Relaxed structures from a DFT study of an adlayer of NO on Ni-terminated δ-Ni2Si(100) (axes b < a < c)

They can include metastable forms and reference structures, such as a clean host or a free molecule. Learned potentials proposed many of the starting structures, and made any amorphous part.

A slab (NNi48OSi24), relaxed in rev-vdW-DF2 with the first 32 atoms held:
74
Lattice="10.2355 0 0 -0.551 10.2207 0 0 0 22.5" pbc="T T F"
Ni 0.311 1.679 6
Ni 7.85 4.234 6
Ni 5.154 6.789 6
Ni 2.457 9.344 6
Ni 4.737 0.949 6.646
Ni 2.041 3.504 6.646
Ni 9.58 6.059 6.646
Ni 6.883 8.614 6.646
Si 9.008 0.055 6.872
Si 6.311 2.61 6.872
Si 3.615 5.165 6.872
Si 0.918 7.72 6.872
Si 2.542 1.332 7.232
Si -0.155 3.887 7.232
Si 7.384 6.443 7.232
Si 4.687 8.998 7.232
Ni 8.507 2.226 7.459
Ni 5.81 4.782 7.459
Ni 3.114 7.337 7.459
Ni 0.417 9.892 7.459
Ni 6.777 0.401 8.104
Ni 4.081 2.956 8.104
Ni 1.384 5.511 8.104
Ni 8.923 8.067 8.104
Ni 0.762 2.154 8.508
Ni 8.3 4.709 8.508
Ni 5.604 7.264 8.508
Ni 2.907 9.819 8.508
Ni 9.268 0.329 9.154
Ni 6.571 2.884 9.154
Ni 3.874 5.439 9.154
Ni 1.178 7.994 9.154
Si 4.993 1.228 9.328
Si 2.296 3.779 9.344
Si 9.841 6.329 9.344
Si 7.148 8.885 9.328
Si 8.73 2.462 9.789
Si 6.038 5.028 9.78
Si 3.337 7.573 9.789
Si 0.651 10.132 9.78
Ni 2.778 1.581 9.932
Ni 0.077 4.132 9.929
Ni 7.62 6.692 9.932
Ni 4.924 9.248 9.89
Ni 4.488 3.418 10.531
Ni 1.804 5.955 10.542
Ni 9.362 8.499 10.531
Ni 7.186 0.833 10.602
Ni 0.346 1.708 11.048
Ni 7.878 4.271 11.048
Ni 5.193 6.839 11.044
Ni 2.505 9.386 11.044
Ni 4.742 0.919 11.56
Ni 2.015 3.477 11.575
Ni 9.554 6.032 11.575
Ni 6.854 8.617 11.56
Si 6.247 2.573 12.132
Si 8.423 10.21 12.132
Ni 8.481 2.199 12.224
Ni 5.771 4.777 12.221
Ni 3.083 7.305 12.229
Si 4.661 8.97 12.192
Ni 0.415 9.853 12.221
Si 2.539 1.313 12.256
Si -0.176 3.865 12.257
Si 3.531 5.091 12.282
Si 7.365 6.439 12.256
Si 0.849 7.632 12.282
Ni 4.055 2.918 12.879
Ni 1.337 5.462 12.907
Ni 8.886 8.039 12.879
Ni 6.732 0.353 13.063
N 6.745 0.36 14.731
O 6.697 0.295 15.89

A slab (NNi48OSi24), relaxed in rev-vdW-DF2 with the first 32 atoms held:
74
Lattice="10.2355 0 0 -0.551 10.2207 0 0 0 22.5" pbc="T T F"
Ni 0.311 1.679 6
Ni 7.85 4.234 6
Ni 5.154 6.789 6
Ni 2.457 9.344 6
Ni 4.737 0.949 6.646
Ni 2.041 3.504 6.646
Ni 9.58 6.059 6.646
Ni 6.883 8.614 6.646
Si 9.008 0.055 6.872
Si 6.311 2.61 6.872
Si 3.615 5.165 6.872
Si 0.918 7.72 6.872
Si 2.542 1.332 7.232
Si -0.155 3.887 7.232
Si 7.384 6.443 7.232
Si 4.687 8.998 7.232
Ni 8.507 2.226 7.459
Ni 5.81 4.782 7.459
Ni 3.114 7.337 7.459
Ni 0.417 9.892 7.459
Ni 6.777 0.401 8.104
Ni 4.081 2.956 8.104
Ni 1.384 5.511 8.104
Ni 8.923 8.067 8.104
Ni 0.762 2.154 8.508
Ni 8.3 4.709 8.508
Ni 5.604 7.264 8.508
Ni 2.907 9.819 8.508
Ni 9.268 0.329 9.154
Ni 6.571 2.884 9.154
Ni 3.874 5.439 9.154
Ni 1.178 7.994 9.154
Si 2.3 3.779 9.349
Si 9.845 6.324 9.35
Si 7.137 8.881 9.26
Si 4.989 1.231 9.355
Si 8.733 2.473 9.778
Si 6.035 5.023 9.791
Si 3.338 7.572 9.792
Si 0.655 10.13 9.775
Ni 2.779 1.583 9.938
Ni 0.083 4.135 9.932
Ni 7.62 6.689 9.903
Ni 4.921 9.25 9.886
Ni 4.496 3.405 10.54
Ni 1.803 5.952 10.545
Ni 7.154 0.869 10.574
Ni 9.372 8.46 10.568
Ni 0.36 1.728 11.041
Ni 7.89 4.276 11.042
Ni 2.518 9.401 11.031
Ni 5.188 6.834 11.073
Ni 6.87 8.611 11.469
Ni 4.761 0.917 11.607
Ni 2.028 3.489 11.581
Ni 9.549 6.053 11.595
Si 9.026 0.047 11.88
Ni 8.477 2.212 12.231
Ni 5.784 4.755 12.224
Si 7.365 6.426 12.209
Ni 3.065 7.317 12.228
Si 4.664 8.963 12.187
Ni 0.436 9.861 12.214
Si 2.553 1.326 12.265
Si 6.245 2.542 12.253
Si -0.17 3.877 12.258
Si 3.547 5.104 12.284
Si 0.827 7.636 12.325
Ni 4.053 2.929 12.909
Ni 1.345 5.468 12.914
Ni 6.86 0.244 13.01
Ni 8.835 8.1 12.951
N 7.051 9.711 14.371
O 7.91 8.88 14.562

A slab (NNi48OSi24), relaxed in rev-vdW-DF2 with the first 32 atoms held:
74
Lattice="10.2355 0 0 -0.551 10.2207 0 0 0 22.5" pbc="T T F"
Ni 0.311 1.679 6
Ni 7.85 4.234 6
Ni 5.154 6.789 6
Ni 2.457 9.344 6
Ni 4.737 0.949 6.646
Ni 2.041 3.504 6.646
Ni 9.58 6.059 6.646
Ni 6.883 8.614 6.646
Si 9.008 0.055 6.872
Si 6.311 2.61 6.872
Si 3.615 5.165 6.872
Si 0.918 7.72 6.872
Si 2.542 1.332 7.232
Si -0.155 3.887 7.232
Si 7.384 6.443 7.232
Si 4.687 8.998 7.232
Ni 8.507 2.226 7.459
Ni 5.81 4.782 7.459
Ni 3.114 7.337 7.459
Ni 0.417 9.892 7.459
Ni 6.777 0.401 8.104
Ni 4.081 2.956 8.104
Ni 1.384 5.511 8.104
Ni 8.923 8.067 8.104
Ni 0.762 2.154 8.508
Ni 8.3 4.709 8.508
Ni 5.604 7.264 8.508
Ni 2.907 9.819 8.508
Ni 9.268 0.329 9.154
Ni 6.571 2.884 9.154
Ni 3.874 5.439 9.154
Ni 1.178 7.994 9.154
Si 5.002 1.219 9.328
Si 2.296 3.783 9.327
Si 9.835 6.334 9.343
Si 7.144 8.884 9.344
Si 8.74 2.467 9.781
Si 6.033 5.017 9.789
Si 3.341 7.583 9.78
Si 0.641 10.128 9.789
Ni 2.779 1.582 9.89
Ni 0.082 4.136 9.932
Ni 7.615 6.687 9.928
Ni 4.923 9.247 9.932
Ni 7.216 0.833 10.531
Ni 1.792 5.973 10.531
Ni 9.343 8.51 10.542
Ni 4.49 3.388 10.602
Ni 0.359 1.72 11.044
Ni 7.885 4.263 11.048
Ni 5.181 6.825 11.048
Ni 2.496 9.394 11.044
Ni 4.708 0.952 11.56
Ni 2.045 3.475 11.56
Ni 9.553 6.032 11.575
Ni 6.857 8.586 11.575
Si 6.277 2.544 12.133
Si 3.551 5.128 12.132
Si 2.515 1.304 12.192
Ni 8.504 2.188 12.221
Ni 5.784 4.754 12.224
Ni 3.075 7.332 12.221
Ni 0.387 9.86 12.229
Si -0.157 3.869 12.256
Si 7.363 6.42 12.257
Si 0.834 7.646 12.282
Si 4.669 8.994 12.256
Si 8.387 10.187 12.282
Ni 6.74 0.373 12.879
Ni 1.358 5.473 12.879
Ni 8.875 8.017 12.907
Ni 4.033 2.907 13.062
N 4.026 2.903 14.73
O 3.947 2.823 15.886

A slab (NNi48OSi24), relaxed in rev-vdW-DF2 with the first 32 atoms held:
74
Lattice="10.2355 0 0 -0.551 10.2207 0 0 0 22.5" pbc="T T F"
Ni 0.311 1.679 6
Ni 7.85 4.234 6
Ni 5.154 6.789 6
Ni 2.457 9.344 6
Ni 4.737 0.949 6.646
Ni 2.041 3.504 6.646
Ni 9.58 6.059 6.646
Ni 6.883 8.614 6.646
Si 9.008 0.055 6.872
Si 6.311 2.61 6.872
Si 3.615 5.165 6.872
Si 0.918 7.72 6.872
Si 2.542 1.332 7.232
Si -0.155 3.887 7.232
Si 7.384 6.443 7.232
Si 4.687 8.998 7.232
Ni 8.507 2.226 7.459
Ni 5.81 4.782 7.459
Ni 3.114 7.337 7.459
Ni 0.417 9.892 7.459
Ni 6.777 0.401 8.104
Ni 4.081 2.956 8.104
Ni 1.384 5.511 8.104
Ni 8.923 8.067 8.104
Ni 0.762 2.154 8.508
Ni 8.3 4.709 8.508
Ni 5.604 7.264 8.508
Ni 2.907 9.819 8.508
Ni 9.268 0.329 9.154
Ni 6.571 2.884 9.154
Ni 3.874 5.439 9.154
Ni 1.178 7.994 9.154
Si 9.838 6.324 9.338
Si 7.134 8.886 9.338
Si 4.983 1.229 9.359
Si 2.307 3.764 9.359
Si 0.667 10.156 9.708
Si 8.742 2.477 9.787
Si 6.043 5.027 9.785
Si 3.351 7.585 9.787
Ni 0.083 4.128 9.946
Ni 7.632 6.705 9.932
Ni 4.915 9.248 9.946
Ni 2.772 1.575 9.973
Ni 7.151 0.88 10.515
Ni 4.504 3.403 10.545
Ni 1.843 5.91 10.515
Ni 9.398 8.568 10.571
Ni 7.899 4.314 11.033
Ni 5.231 6.842 11.033
Ni 0.349 1.597 11.097
Ni 2.375 9.377 11.096
Ni 4.688 0.897 11.595
Ni 1.992 3.451 11.595
Ni 9.54 6.079 11.581
Ni 6.905 8.576 11.58
Si 8.927 0.062 11.974
Si 0.93 7.639 11.97
Ni 8.453 2.251 12.194
Ni 5.786 4.756 12.216
Ni 3.141 7.285 12.195
Si 2.494 1.282 12.32
Si 6.21 2.529 12.279
Si -0.179 3.887 12.279
Si 3.54 5.059 12.278
Si 7.377 6.436 12.301
Si 4.689 8.973 12.279
Ni 0.349 9.819 12.617
Ni 6.769 0.359 12.863
Ni 4.027 2.899 12.907
Ni 1.343 5.501 12.863
Ni 8.934 8.078 12.991
N -0.352 9.055 14.188
O -0.144 9.229 15.344

A slab (N4Ni48O4Si24), relaxed in rev-vdW-DF2 with the first 32 atoms held:
80
Lattice="10.2355 0 0 -0.551 10.2207 0 0 0 22.5" pbc="T T F"
Ni 0.311 1.679 6
Ni 7.85 4.234 6
Ni 5.154 6.789 6
Ni 2.457 9.344 6
Ni 4.737 0.949 6.646
Ni 2.041 3.504 6.646
Ni 9.58 6.059 6.646
Ni 6.883 8.614 6.646
Si 9.008 0.055 6.872
Si 6.311 2.61 6.872
Si 3.615 5.165 6.872
Si 0.918 7.72 6.872
Si 2.542 1.332 7.232
Si -0.155 3.887 7.232
Si 7.384 6.443 7.232
Si 4.687 8.998 7.232
Ni 8.507 2.226 7.459
Ni 5.81 4.782 7.459
Ni 3.114 7.337 7.459
Ni 0.417 9.892 7.459
Ni 6.777 0.401 8.104
Ni 4.081 2.956 8.104
Ni 1.384 5.511 8.104
Ni 8.923 8.067 8.104
Ni 0.762 2.154 8.508
Ni 8.3 4.709 8.508
Ni 5.604 7.264 8.508
Ni 2.907 9.819 8.508
Ni 9.268 0.329 9.154
Ni 6.571 2.884 9.154
Ni 3.874 5.439 9.154
Ni 1.178 7.994 9.154
Si 4.995 1.22 9.307
Si 2.298 3.775 9.306
Si 9.836 6.33 9.305
Si 7.14 8.886 9.306
Si 8.739 2.472 9.771
Si 6.043 5.027 9.771
Si 3.347 7.583 9.77
Si 0.65 10.138 9.77
Ni 2.783 1.587 9.899
Ni 0.086 4.142 9.898
Ni 7.625 6.697 9.898
Ni 4.928 9.252 9.899
Ni 7.195 0.846 10.585
Ni 4.502 3.397 10.585
Ni 1.806 5.953 10.585
Ni 9.342 8.512 10.585
Ni 0.356 1.726 11.054
Ni 7.894 4.28 11.053
Ni 5.198 6.836 11.054
Ni 2.501 9.391 11.053
Ni 4.742 0.954 11.546
Ni 2.044 3.511 11.545
Ni 9.585 6.065 11.543
Ni 6.889 8.618 11.545
Si 8.981 0.027 12.017
Si 6.281 2.578 12.028
Si 3.588 5.136 12.019
Si 0.894 7.695 12.016
Si 2.536 1.325 12.19
Ni 8.498 2.219 12.249
Si -0.164 3.878 12.187
Ni 5.803 4.772 12.249
Si 7.375 6.433 12.187
Ni 3.107 7.328 12.249
Si 4.68 8.991 12.19
Ni 0.408 9.885 12.248
Ni 6.764 0.365 13.031
Ni 4.045 2.942 13.031
Ni 1.347 5.495 13.031
Ni 8.907 8.031 13.03
N 6.91 0.284 14.69
N 3.956 3.082 14.69
N 1.294 5.564 14.695
N 8.969 7.99 14.695
O 7.09 0.052 15.816
O 3.714 3.248 15.816
O 1.104 5.627 15.841
O 9.026 7.818 15.844

A slab (N4Ni48O4Si24), relaxed in rev-vdW-DF2 with the first 32 atoms held:
80
Lattice="10.2355 0 0 -0.551 10.2207 0 0 0 22.5" pbc="T T F"
Ni 0.311 1.679 6
Ni 7.85 4.234 6
Ni 5.154 6.789 6
Ni 2.457 9.344 6
Ni 4.737 0.949 6.646
Ni 2.041 3.504 6.646
Ni 9.58 6.059 6.646
Ni 6.883 8.614 6.646
Si 9.008 0.055 6.872
Si 6.311 2.61 6.872
Si 3.615 5.165 6.872
Si 0.918 7.72 6.872
Si 2.542 1.332 7.232
Si -0.155 3.887 7.232
Si 7.384 6.443 7.232
Si 4.687 8.998 7.232
Ni 8.507 2.226 7.459
Ni 5.81 4.782 7.459
Ni 3.114 7.337 7.459
Ni 0.417 9.892 7.459
Ni 6.777 0.401 8.104
Ni 4.081 2.956 8.104
Ni 1.384 5.511 8.104
Ni 8.923 8.067 8.104
Ni 0.762 2.154 8.508
Ni 8.3 4.709 8.508
Ni 5.604 7.264 8.508
Ni 2.907 9.819 8.508
Ni 9.268 0.329 9.154
Ni 6.571 2.884 9.154
Ni 3.874 5.439 9.154
Ni 1.178 7.994 9.154
Si 4.994 1.22 9.306
Si 2.298 3.775 9.306
Si 9.836 6.33 9.306
Si 7.14 8.886 9.305
Si 8.74 2.472 9.77
Si 6.043 5.028 9.77
Si 3.347 7.582 9.77
Si 0.65 10.138 9.77
Ni 2.783 1.587 9.899
Ni 0.087 4.142 9.899
Ni 7.625 6.698 9.899
Ni 4.929 9.252 9.899
Ni 7.196 0.846 10.586
Ni 4.502 3.399 10.586
Ni 1.803 5.956 10.586
Ni 9.344 8.509 10.586
Ni 0.356 1.726 11.055
Ni 7.895 4.282 11.052
Ni 5.198 6.837 11.055
Ni 2.502 9.392 11.052
Ni 4.743 0.954 11.545
Ni 2.047 3.511 11.544
Ni 9.585 6.065 11.545
Ni 6.89 8.621 11.544
Si 8.984 0.03 12.016
Si 6.283 2.58 12.019
Si 3.591 5.14 12.016
Si 0.89 7.691 12.018
Si 2.536 1.324 12.189
Ni 8.498 2.22 12.249
Si -0.163 3.881 12.189
Ni 5.805 4.773 12.249
Si 7.378 6.434 12.189
Ni 3.105 7.331 12.249
Si 4.679 8.991 12.189
Ni 0.411 9.883 12.249
Ni 6.759 0.369 13.032
Ni 4.05 2.937 13.032
Ni 1.366 5.479 13.032
Ni 8.892 8.047 13.032
N 6.842 0.334 14.695
N 4.01 3.018 14.695
N 1.448 5.446 14.695
N 8.854 8.128 14.695
O 6.916 0.177 15.845
O 3.848 3.085 15.845
O 1.522 5.29 15.846
O 8.694 8.194 15.846

A slab (N4Ni48O4Si24), relaxed in rev-vdW-DF2 with the first 32 atoms held:
80
Lattice="10.2355 0 0 -0.551 10.2207 0 0 0 22.5" pbc="T T F"
Ni 0.311 1.679 6
Ni 7.85 4.234 6
Ni 5.154 6.789 6
Ni 2.457 9.344 6
Ni 4.737 0.949 6.646
Ni 2.041 3.504 6.646
Ni 9.58 6.059 6.646
Ni 6.883 8.614 6.646
Si 9.008 0.055 6.872
Si 6.311 2.61 6.872
Si 3.615 5.165 6.872
Si 0.918 7.72 6.872
Si 2.542 1.332 7.232
Si -0.155 3.887 7.232
Si 7.384 6.443 7.232
Si 4.687 8.998 7.232
Ni 8.507 2.226 7.459
Ni 5.81 4.782 7.459
Ni 3.114 7.337 7.459
Ni 0.417 9.892 7.459
Ni 6.777 0.401 8.104
Ni 4.081 2.956 8.104
Ni 1.384 5.511 8.104
Ni 8.923 8.067 8.104
Ni 0.762 2.154 8.508
Ni 8.3 4.709 8.508
Ni 5.604 7.264 8.508
Ni 2.907 9.819 8.508
Ni 9.268 0.329 9.154
Ni 6.571 2.884 9.154
Ni 3.874 5.439 9.154
Ni 1.178 7.994 9.154
Si 4.994 1.22 9.305
Si 2.298 3.775 9.306
Si 9.837 6.33 9.305
Si 7.14 8.886 9.306
Si 8.74 2.473 9.77
Si 6.044 5.027 9.77
Si 3.346 7.583 9.77
Si 0.651 10.138 9.77
Ni 2.784 1.587 9.899
Ni 0.086 4.143 9.899
Ni 7.626 6.697 9.899
Ni 4.928 9.253 9.898
Ni 7.198 0.844 10.585
Ni 4.5 3.401 10.585
Ni 1.805 5.954 10.585
Ni 9.342 8.511 10.585
Ni 0.356 1.727 11.051
Ni 7.895 4.282 11.055
Ni 5.199 6.837 11.052
Ni 2.502 9.392 11.055
Ni 4.744 0.956 11.544
Ni 2.046 3.51 11.545
Ni 9.586 6.066 11.545
Ni 6.888 8.62 11.544
Si 8.98 0.026 12.017
Si 6.287 2.585 12.017
Si 3.587 5.136 12.019
Si 0.894 7.695 12.016
Si 2.534 1.326 12.189
Ni 8.501 2.218 12.249
Si -0.161 3.879 12.189
Ni 5.802 4.776 12.249
Si 7.376 6.436 12.189
Ni 3.108 7.328 12.249
Si 4.682 8.989 12.189
Ni 0.408 9.886 12.249
Ni 6.747 0.382 13.031
Ni 4.064 2.925 13.032
Ni 1.353 5.495 13.032
Ni 8.905 8.037 13.031
N 6.71 0.459 14.695
N 4.152 2.885 14.695
N 1.314 5.592 14.695
N 8.987 8.014 14.695
O 6.552 0.522 15.846
O 4.237 2.721 15.844
O 1.152 5.686 15.843
O 9.06 7.877 15.848

A slab (N4Ni48O4Si24), relaxed in rev-vdW-DF2 with the first 32 atoms held:
80
Lattice="10.2355 0 0 -0.551 10.2207 0 0 0 22.5" pbc="T T F"
Ni 0.311 1.679 6
Ni 7.85 4.234 6
Ni 5.154 6.789 6
Ni 2.457 9.344 6
Ni 4.737 0.949 6.646
Ni 2.041 3.504 6.646
Ni 9.58 6.059 6.646
Ni 6.883 8.614 6.646
Si 9.008 0.055 6.872
Si 6.311 2.61 6.872
Si 3.615 5.165 6.872
Si 0.918 7.72 6.872
Si 2.542 1.332 7.232
Si -0.155 3.887 7.232
Si 7.384 6.443 7.232
Si 4.687 8.998 7.232
Ni 8.507 2.226 7.459
Ni 5.81 4.782 7.459
Ni 3.114 7.337 7.459
Ni 0.417 9.892 7.459
Ni 6.777 0.401 8.104
Ni 4.081 2.956 8.104
Ni 1.384 5.511 8.104
Ni 8.923 8.067 8.104
Ni 0.762 2.154 8.508
Ni 8.3 4.709 8.508
Ni 5.604 7.264 8.508
Ni 2.907 9.819 8.508
Ni 9.268 0.329 9.154
Ni 6.571 2.884 9.154
Ni 3.874 5.439 9.154
Ni 1.178 7.994 9.154
Si 4.994 1.22 9.306
Si 2.298 3.775 9.307
Si 9.837 6.33 9.306
Si 7.14 8.886 9.305
Si 8.74 2.473 9.77
Si 6.043 5.027 9.77
Si 3.347 7.582 9.77
Si 0.651 10.138 9.77
Ni 2.783 1.587 9.899
Ni 0.086 4.142 9.899
Ni 7.626 6.698 9.898
Ni 4.929 9.253 9.898
Ni 7.197 0.846 10.585
Ni 4.499 3.401 10.584
Ni 1.806 5.953 10.584
Ni 9.345 8.509 10.585
Ni 0.357 1.727 11.053
Ni 7.896 4.282 11.053
Ni 5.199 6.837 11.052
Ni 2.502 9.392 11.053
Ni 4.745 0.954 11.546
Ni 2.046 3.51 11.547
Ni 9.584 6.067 11.546
Ni 6.889 8.621 11.543
Si 8.985 0.03 12.015
Si 6.285 2.583 12.017
Si 3.585 5.134 12.026
Si 0.893 7.693 12.017
Si 2.536 1.327 12.191
Ni 8.5 2.221 12.248
Si -0.159 3.881 12.191
Ni 5.802 4.776 12.249
Si 7.377 6.435 12.188
Ni 3.108 7.329 12.249
Si 4.68 8.99 12.188
Ni 0.412 9.884 12.248
Ni 6.763 0.368 13.031
Ni 4.07 2.923 13.031
Ni 1.352 5.499 13.031
Ni 8.89 8.051 13.031
N 6.836 0.334 14.695
N 4.228 2.856 14.689
N 1.275 5.653 14.689
N 8.853 8.123 14.695
O 6.906 0.175 15.845
O 4.426 2.643 15.816
O 1.052 5.841 15.816
O 8.689 8.186 15.845

A slab (N5Ni48O5Si24), relaxed in rev-vdW-DF2 with the first 32 atoms held:
82
Lattice="10.2355 0 0 -0.551 10.2207 0 0 0 22.5" pbc="T T F"
Ni 0.311 1.679 6
Ni 7.85 4.234 6
Ni 5.154 6.789 6
Ni 2.457 9.344 6
Ni 4.737 0.949 6.646
Ni 2.041 3.504 6.646
Ni 9.58 6.059 6.646
Ni 6.883 8.614 6.646
Si 9.008 0.055 6.872
Si 6.311 2.61 6.872
Si 3.615 5.165 6.872
Si 0.918 7.72 6.872
Si 2.542 1.332 7.232
Si -0.155 3.887 7.232
Si 7.384 6.443 7.232
Si 4.687 8.998 7.232
Ni 8.507 2.226 7.459
Ni 5.81 4.782 7.459
Ni 3.114 7.337 7.459
Ni 0.417 9.892 7.459
Ni 6.777 0.401 8.104
Ni 4.081 2.956 8.104
Ni 1.384 5.511 8.104
Ni 8.923 8.067 8.104
Ni 0.762 2.154 8.508
Ni 8.3 4.709 8.508
Ni 5.604 7.264 8.508
Ni 2.907 9.819 8.508
Ni 9.268 0.329 9.154
Ni 6.571 2.884 9.154
Ni 3.874 5.439 9.154
Ni 1.178 7.994 9.154
Si 4.999 1.222 9.302
Si 2.3 3.779 9.303
Si 9.842 6.332 9.305
Si 7.142 8.89 9.306
Si 6.066 5.05 9.678
Si 8.73 2.483 9.782
Si 3.357 7.571 9.784
Si 0.658 10.144 9.765
Ni 2.806 1.607 9.893
Ni 0.082 4.136 9.897
Ni 7.63 6.701 9.891
Ni 4.924 9.248 9.897
Ni 7.192 0.828 10.58
Ni 1.788 5.95 10.577
Ni 9.342 8.503 10.582
Ni 4.583 3.492 10.661
Ni 0.362 1.725 11.045
Ni 2.504 9.392 11.049
Ni 7.748 4.28 11.109
Ni 5.213 6.675 11.116
Ni 4.743 0.964 11.541
Ni 2.059 3.503 11.541
Ni 9.573 6.027 11.539
Ni 6.853 8.6 11.54
Si 8.966 0.003 12.011
Si 6.285 2.595 12.043
Si 3.598 5.133 12.034
Si 0.874 7.668 12.025
Si 2.517 1.303 12.157
Ni 8.501 2.199 12.218
Si -0.172 3.866 12.188
Si 7.385 6.435 12.156
Ni 3.096 7.324 12.228
Si 4.668 8.97 12.181
Ni 0.398 9.867 12.237
Ni 5.845 4.783 12.818
Ni 6.731 0.392 13.025
Ni 1.388 5.46 13.023
Ni 8.871 8.022 13.024
Ni 4.049 2.883 13.057
N 6.184 4.813 14.477
N 6.72 0.402 14.692
N 4.103 2.728 14.723
N 1.602 5.368 14.676
N 8.755 8.122 14.684
O 6.643 4.531 15.511
O 6.593 0.429 15.848
O 4.346 2.483 15.835
O 1.943 5.114 15.76
O 8.468 8.208 15.81

A slab (N5Ni48O5Si24), relaxed in rev-vdW-DF2 with the first 32 atoms held:
82
Lattice="10.2355 0 0 -0.551 10.2207 0 0 0 22.5" pbc="T T F"
Ni 0.311 1.679 6
Ni 7.85 4.234 6
Ni 5.154 6.789 6
Ni 2.457 9.344 6
Ni 4.737 0.949 6.646
Ni 2.041 3.504 6.646
Ni 9.58 6.059 6.646
Ni 6.883 8.614 6.646
Si 9.008 0.055 6.872
Si 6.311 2.61 6.872
Si 3.615 5.165 6.872
Si 0.918 7.72 6.872
Si 2.542 1.332 7.232
Si -0.155 3.887 7.232
Si 7.384 6.443 7.232
Si 4.687 8.998 7.232
Ni 8.507 2.226 7.459
Ni 5.81 4.782 7.459
Ni 3.114 7.337 7.459
Ni 0.417 9.892 7.459
Ni 6.777 0.401 8.104
Ni 4.081 2.956 8.104
Ni 1.384 5.511 8.104
Ni 8.923 8.067 8.104
Ni 0.762 2.154 8.508
Ni 8.3 4.709 8.508
Ni 5.604 7.264 8.508
Ni 2.907 9.819 8.508
Ni 9.268 0.329 9.154
Ni 6.571 2.884 9.154
Ni 3.874 5.439 9.154
Ni 1.178 7.994 9.154
Si 4.999 1.222 9.304
Si 2.3 3.779 9.302
Si 9.842 6.332 9.303
Si 7.141 8.89 9.305
Si 6.065 5.049 9.68
Si 8.73 2.482 9.782
Si 3.357 7.571 9.783
Si 0.659 10.144 9.765
Ni 2.805 1.607 9.893
Ni 0.082 4.137 9.896
Ni 7.63 6.701 9.89
Ni 4.924 9.247 9.897
Ni 7.189 0.83 10.579
Ni 1.792 5.946 10.58
Ni 9.341 8.505 10.584
Ni 4.581 3.49 10.659
Ni 0.363 1.725 11.045
Ni 7.749 4.279 11.108
Ni 5.211 6.675 11.115
Ni 2.504 9.392 11.05
Ni 4.743 0.962 11.543
Ni 2.057 3.506 11.54
Ni 9.573 6.029 11.536
Ni 6.855 8.6 11.539
Si 8.967 0.004 12.014
Si 6.281 2.591 12.043
Si 3.596 5.13 12.039
Si 0.879 7.673 12.014
Si 2.517 1.307 12.159
Ni 8.498 2.199 12.219
Si -0.173 3.862 12.184
Si 7.383 6.434 12.152
Ni 3.098 7.322 12.229
Si 4.668 8.971 12.182
Ni 0.398 9.868 12.238
Ni 5.849 4.783 12.815
Ni 6.753 0.37 13.024
Ni 1.357 5.478 13.025
Ni 8.875 8.015 13.024
Ni 4.046 2.89 13.056
N 6.206 4.801 14.472
N 6.851 0.277 14.686
N 4.164 2.687 14.713
N 1.274 5.6 14.684
N 8.823 8.018 14.69
O 6.689 4.496 15.489
O 6.979 0.065 15.823
O 4.481 2.392 15.794
O 1.077 5.743 15.822
O 8.645 7.953 15.838

A slab (N5Ni48O5Si24), relaxed in rev-vdW-DF2 with the first 32 atoms held:
82
Lattice="10.2355 0 0 -0.551 10.2207 0 0 0 22.5" pbc="T T F"
Ni 0.311 1.679 6
Ni 7.85 4.234 6
Ni 5.154 6.789 6
Ni 2.457 9.344 6
Ni 4.737 0.949 6.646
Ni 2.041 3.504 6.646
Ni 9.58 6.059 6.646
Ni 6.883 8.614 6.646
Si 9.008 0.055 6.872
Si 6.311 2.61 6.872
Si 3.615 5.165 6.872
Si 0.918 7.72 6.872
Si 2.542 1.332 7.232
Si -0.155 3.887 7.232
Si 7.384 6.443 7.232
Si 4.687 8.998 7.232
Ni 8.507 2.226 7.459
Ni 5.81 4.782 7.459
Ni 3.114 7.337 7.459
Ni 0.417 9.892 7.459
Ni 6.777 0.401 8.104
Ni 4.081 2.956 8.104
Ni 1.384 5.511 8.104
Ni 8.923 8.067 8.104
Ni 0.762 2.154 8.508
Ni 8.3 4.709 8.508
Ni 5.604 7.264 8.508
Ni 2.907 9.819 8.508
Ni 9.268 0.329 9.154
Ni 6.571 2.884 9.154
Ni 3.874 5.439 9.154
Ni 1.178 7.994 9.154
Si 4.999 1.222 9.302
Si 2.299 3.779 9.303
Si 9.842 6.332 9.305
Si 7.141 8.89 9.307
Si 6.066 5.05 9.678
Si 8.73 2.483 9.783
Si 3.357 7.571 9.784
Si 0.658 10.144 9.766
Ni 2.805 1.608 9.893
Ni 0.082 4.137 9.897
Ni 7.63 6.701 9.891
Ni 4.924 9.248 9.897
Ni 7.193 0.828 10.58
Ni 1.788 5.95 10.577
Ni 9.342 8.503 10.581
Ni 4.584 3.492 10.662
Ni 0.362 1.725 11.046
Ni 2.503 9.392 11.049
Ni 7.748 4.28 11.108
Ni 5.212 6.676 11.115
Ni 4.742 0.964 11.541
Ni 2.058 3.503 11.54
Ni 9.573 6.027 11.539
Ni 6.852 8.601 11.541
Si 8.965 0.003 12.012
Si 6.285 2.595 12.043
Si 3.597 5.133 12.031
Si 0.873 7.668 12.026
Si 2.516 1.303 12.157
Ni 8.501 2.198 12.219
Si -0.173 3.866 12.188
Si 7.385 6.436 12.157
Ni 3.095 7.324 12.228
Si 4.668 8.97 12.181
Ni 0.397 9.867 12.237
Ni 5.844 4.784 12.816
Ni 6.727 0.395 13.026
Ni 1.387 5.46 13.023
Ni 8.87 8.025 13.024
Ni 4.045 2.883 13.057
N 6.184 4.818 14.474
N 6.699 0.423 14.692
N 4.082 2.732 14.723
N 1.603 5.372 14.675
N 8.749 8.151 14.683
O 6.654 4.551 15.508
O 6.535 0.488 15.842
O 4.292 2.486 15.842
O 1.941 5.125 15.762
O 8.45 8.28 15.8
